Relaxed structures from a DFT study of one Co atom on free-standing monolayer 1H-MoTe2 with one Te vacancy in the upper face

They can include metastable forms and reference structures, such as a clean host or a free molecule. Learned potentials proposed many of the starting structures, and made any amorphous part.

A slab (CoMo21Te41, net moment 1 μB), relaxed in r2SCAN+rVV10:
63
Lattice="15.928 3.0653 0 -10.6187 12.2614 0 0 0 18" pbc="T T F"
Co -8.743 11.215 6.364
Te 5.279 15.284 7.816
Te -1.802 3.099 7.941
Te 1.756 3.018 8.002
Te 5.307 3.069 8.038
Te 8.84 3.061 8.04
Te 12.384 3.081 8.002
Te -3.559 6.136 8.03
Te -0.011 6.139 8.016
Te 3.522 6.097 8.048
Te 7.073 6.117 8.05
Te 10.605 6.126 8.028
Te -5.322 9.197 8.023
Te -1.785 9.2 8.037
Te 1.762 9.19 8.034
Te 5.288 9.157 8.026
Te 8.846 9.174 8.033
Te 3.531 12.24 7.975
Te -3.548 12.259 8.032
Te -0.014 12.258 8.015
Te 7.073 12.253 7.986
Te -7.154 12.276 8.064
Mo 14.284 4.131 9.669
Mo 5.316 13.35 9.694
Mo 1.553 0.958 9.751
Mo 5.296 1.029 9.816
Mo 3.511 4.032 9.828
Mo -0.021 4.058 9.772
Mo 7.071 4.073 9.844
Mo 10.621 4.092 9.815
Mo -1.784 7.147 9.822
Mo 1.753 7.142 9.828
Mo 5.294 7.13 9.838
Mo 8.847 7.148 9.837
Mo 12.393 7.138 9.806
Mo -5.329 7.158 9.827
Mo -7.103 10.205 9.814
Mo -3.567 10.219 9.83
Mo -0.007 10.225 9.824
Mo 3.548 10.22 9.811
Mo 7.056 10.208 9.801
Mo -1.777 13.274 9.828
Mo 1.78 13.273 9.782
Te 12.537 3.094 11.516
Te -1.725 2.983 11.577
Te 1.669 2.957 11.59
Te 5.287 3.042 11.634
Te 8.871 3.056 11.628
Te -3.549 6.112 11.612
Te -0.017 6.092 11.6
Te 3.509 6.09 11.621
Te 7.073 6.121 11.636
Te 10.635 6.121 11.621
Te -5.343 9.204 11.625
Te -1.78 9.197 11.616
Te 1.773 9.205 11.614
Te 5.3 9.197 11.616
Te 8.819 9.21 11.618
Te -7.227 12.271 11.562
Te -3.567 12.264 11.623
Te 0.022 12.278 11.609
Te 3.598 12.344 11.559
Te 7.003 12.328 11.574

A slab (CoMo21Te41, net moment 1 μB), relaxed in r2SCAN+rVV10:
63
Lattice="15.928 3.0653 0 -10.6187 12.2614 0 0 0 18" pbc="T T F"
Co -0.044 2.158 6.364
Te -10.581 12.265 7.816
Te 3.514 12.222 7.941
Te 1.767 3.071 7.987
Te 5.341 3.073 8.026
Te 8.874 3.074 8.049
Te 12.426 3.084 8.003
Te -3.546 6.131 8.032
Te -0.008 6.126 8.025
Te 3.547 6.145 8.033
Te 10.604 6.133 8.039
Te -5.312 9.192 8.015
Te -1.779 9.188 8.037
Te 1.761 9.183 8.03
Te 5.307 9.193 8.028
Te 8.844 9.197 8.04
Te -7.07 12.271 7.975
Te -3.543 12.264 8.034
Te -0.014 12.254 8.017
Te 7.053 12.257 8.002
Te -1.758 3 8.065
Te 7.082 6.138 8.05
Mo 1.695 1 9.694
Mo 5.193 13.378 9.668
Mo 5.29 1.034 9.811
Mo 14.31 3.94 9.752
Mo 0.01 4.079 9.815
Mo 3.546 4.079 9.802
Mo 7.093 4.091 9.838
Mo 10.668 4.097 9.828
Mo -1.77 7.135 9.831
Mo 1.762 7.138 9.828
Mo 12.377 7.144 9.817
Mo -5.312 7.157 9.828
Mo 5.301 7.159 9.837
Mo 8.852 7.159 9.844
Mo -7.089 10.238 9.781
Mo -3.555 10.215 9.824
Mo -0.001 10.215 9.822
Mo 3.537 10.235 9.806
Mo 7.06 10.224 9.815
Mo -1.765 13.28 9.828
Mo 1.793 13.286 9.772
Te 6.966 12.382 11.515
Te -1.718 2.94 11.565
Te 1.738 2.972 11.575
Te 12.521 3.039 11.59
Te 5.301 3.063 11.616
Te 8.887 3.066 11.622
Te -3.541 6.113 11.623
Te -0.003 6.105 11.626
Te 3.529 6.105 11.619
Te 7.077 6.136 11.636
Te 10.637 6.13 11.635
Te -5.349 9.213 11.609
Te -1.778 9.194 11.617
Te 1.778 9.204 11.612
Te 5.297 9.221 11.621
Te 8.832 9.227 11.627
Te -7.193 12.276 11.559
Te -3.562 12.266 11.614
Te 0.03 12.273 11.6
Te 3.576 12.348 11.578

A slab (CoMo21Te41, net moment 3 μB), relaxed in r2SCAN+rVV10:
63
Lattice="15.928 3.0653 0 -10.6187 12.2614 0 0 0 18" pbc="T T F"
Te 12.276 3.013 7.11
Te -6.974 12.199 7.107
Te -0.004 0.068 7.168
Te 8.803 3.045 7.242
Te -1.791 3.066 7.214
Te 1.787 3.064 7.217
Te -3.504 12.213 7.239
Te 5.3 3.053 7.277
Te -3.543 6.1 7.291
Te 0.012 6.084 7.326
Te 3.545 6.117 7.306
Te 7.057 6.142 7.287
Te 10.597 6.136 7.288
Te -1.748 9.144 7.279
Te -5.299 9.156 7.281
Te 1.799 9.185 7.305
Te 5.303 9.214 7.324
Te 8.818 9.215 7.298
Te 0.007 12.216 7.273
Te 3.597 12.308 7.288
Te 7.019 12.312 7.289
Mo 1.925 0.953 8.909
Mo 14.001 4.027 8.91
Mo 10.594 4.039 9.02
Mo -7.09 10.246 9.027
Mo -5.292 13.222 9.019
Mo -1.778 13.267 9.046
Mo 1.782 13.314 9.025
Mo -0.001 3.989 9.083
Mo 3.513 4.042 9.075
Mo 7.073 4.082 9.065
Mo -5.312 7.118 9.088
Mo -1.777 7.113 9.093
Mo 1.789 7.136 9.105
Mo 5.303 7.147 9.106
Mo 12.409 7.108 9.071
Mo 8.819 7.162 9.083
Mo -3.513 10.192 9.061
Mo 0.008 10.178 9.082
Mo 3.544 10.263 9.102
Mo 7.066 10.269 9.099
Mo 5.305 13.485 9.057
Co -0.002 0.863 10.213
Te 5.312 3.009 10.835
Te 8.844 3.042 10.846
Te 12.376 3.046 10.828
Te 10.604 6.089 10.835
Te -5.324 9.196 10.837
Te -7.072 12.235 10.832
Te -3.532 12.237 10.846
Te 0.019 12.261 10.83
Te -1.762 2.924 10.88
Te 1.757 2.921 10.877
Te -3.541 6.079 10.883
Te 0.005 6.066 10.868
Te 3.539 6.085 10.892
Te 7.073 6.114 10.886
Te -1.766 9.167 10.88
Te 1.784 9.202 10.892
Te 5.306 9.225 10.893
Te 8.829 9.211 10.888
Te 3.577 12.399 10.855
Te 7.034 12.4 10.853

A slab (CoMo21Te41, net moment 3 μB), relaxed in r2SCAN+rVV10:
63
Lattice="15.928 3.0653 0 -10.6187 12.2614 0 0 0 18" pbc="T T F"
Te 12.252 3.013 7.085
Te -6.949 12.202 7.084
Te 8.797 3.058 7.236
Te -3.494 12.227 7.234
Te -0.001 0.1 7.333
Te -1.794 3.079 7.28
Te 1.787 3.083 7.279
Te 5.296 3.059 7.278
Te -3.537 6.119 7.28
Te 0.008 6.131 7.286
Te 3.538 6.136 7.294
Te 10.594 6.142 7.294
Te 7.047 6.151 7.277
Te -5.302 9.174 7.287
Te -1.751 9.161 7.276
Te 1.797 9.196 7.3
Te 5.305 9.231 7.321
Te 8.826 9.218 7.289
Te 0.014 12.233 7.281
Te 3.585 12.31 7.265
Te 7.038 12.312 7.265
Mo 2.073 0.936 8.966
Mo 10.587 4.029 9.027
Mo 13.853 3.998 8.967
Mo -7.103 10.272 9.033
Mo -5.283 13.214 9.026
Mo -1.776 13.287 9.044
Mo 1.799 13.339 9.032
Mo 5.309 13.393 9.045
Mo -0.001 4.13 9.113
Mo 3.539 4.088 9.077
Mo 7.07 4.092 9.058
Mo -5.306 7.127 9.081
Mo -1.769 7.13 9.091
Mo 1.776 7.148 9.1
Mo 5.295 7.164 9.096
Mo 8.805 7.168 9.076
Mo 12.383 7.156 9.076
Mo -3.509 10.213 9.058
Mo 0.008 10.187 9.078
Mo 3.536 10.284 9.097
Mo 7.083 10.285 9.093
Co -0.002 1.634 9.651
Te 5.318 3.019 10.831
Te 8.826 3.055 10.85
Te 10.589 6.098 10.828
Te -5.322 9.205 10.828
Te -3.513 12.248 10.85
Te 0.022 12.27 10.824
Te -1.829 2.963 10.905
Te 1.823 2.964 10.905
Te 12.315 3.032 10.9
Te -3.543 6.11 10.889
Te 0.003 6.135 10.916
Te 3.539 6.117 10.894
Te 7.062 6.126 10.879
Te -1.767 9.184 10.877
Te 1.784 9.214 10.887
Te 5.308 9.239 10.877
Te 8.835 9.214 10.881
Te -7.012 12.223 10.899
Te 3.571 12.392 10.863
Te 7.049 12.387 10.859

A slab (CoMo21Te41, net moment 3 μB), relaxed in r2SCAN+rVV10:
63
Lattice="15.928 3.0653 0 -10.6187 12.2614 0 0 0 18" pbc="T T F"
Te 1.777 3.19 7.11
Te 3.429 12.2 7.106
Te 3.542 6.181 7.242
Te 1.706 9.189 7.239
Te -10.559 12.229 7.17
Te 7.067 12.246 7.218
Te -7.07 12.278 7.214
Te -1.761 2.992 7.289
Te 5.322 3.081 7.288
Te 8.878 3.082 7.298
Te 12.46 3.092 7.29
Te -3.567 6.11 7.305
Te -0.046 6.148 7.273
Te 7.097 6.144 7.287
Te 10.634 6.127 7.324
Te -5.359 9.208 7.326
Te -1.83 9.202 7.279
Te 5.3 9.211 7.278
Te 8.831 9.198 7.307
Te -3.569 12.279 7.292
Te -0.044 12.272 7.281
Mo 1.796 1.19 8.91
Mo 5.169 13.18 8.909
Mo 0.018 4.062 9.025
Mo 3.507 4.133 9.02
Mo 1.756 7.168 9.046
Mo 3.474 10.233 9.019
Mo 1.796 13.277 9.027
Mo 5.256 1.026 9.072
Mo 14.333 3.989 9.058
Mo -3.505 4.06 9.102
Mo 7.099 4.108 9.083
Mo 10.667 4.073 9.1
Mo -5.336 7.144 9.106
Mo -1.811 7.165 9.083
Mo 5.304 7.161 9.065
Mo 8.844 7.16 9.106
Mo -3.574 10.243 9.094
Mo -0.039 10.208 9.061
Mo -7.166 10.266 9.083
Mo 7.05 10.264 9.075
Mo -1.803 13.302 9.088
Co -9.869 11.828 10.211
Te 1.757 3.087 10.827
Te 5.277 3.099 10.835
Te -0.013 6.114 10.83
Te 3.518 6.147 10.847
Te 1.741 9.201 10.846
Te 5.256 9.222 10.835
Te 0.004 12.274 10.837
Te 3.509 12.267 10.831
Te -1.671 2.963 10.855
Te 12.528 3.034 10.853
Te 8.868 3.075 10.889
Te -3.545 6.115 10.893
Te 7.063 6.144 10.886
Te 10.642 6.119 10.894
Te -5.37 9.223 10.869
Te -1.8 9.207 10.881
Te 8.806 9.219 10.892
Te -7.209 12.324 10.881
Te -3.587 12.289 10.883
Te 6.958 12.345 10.879
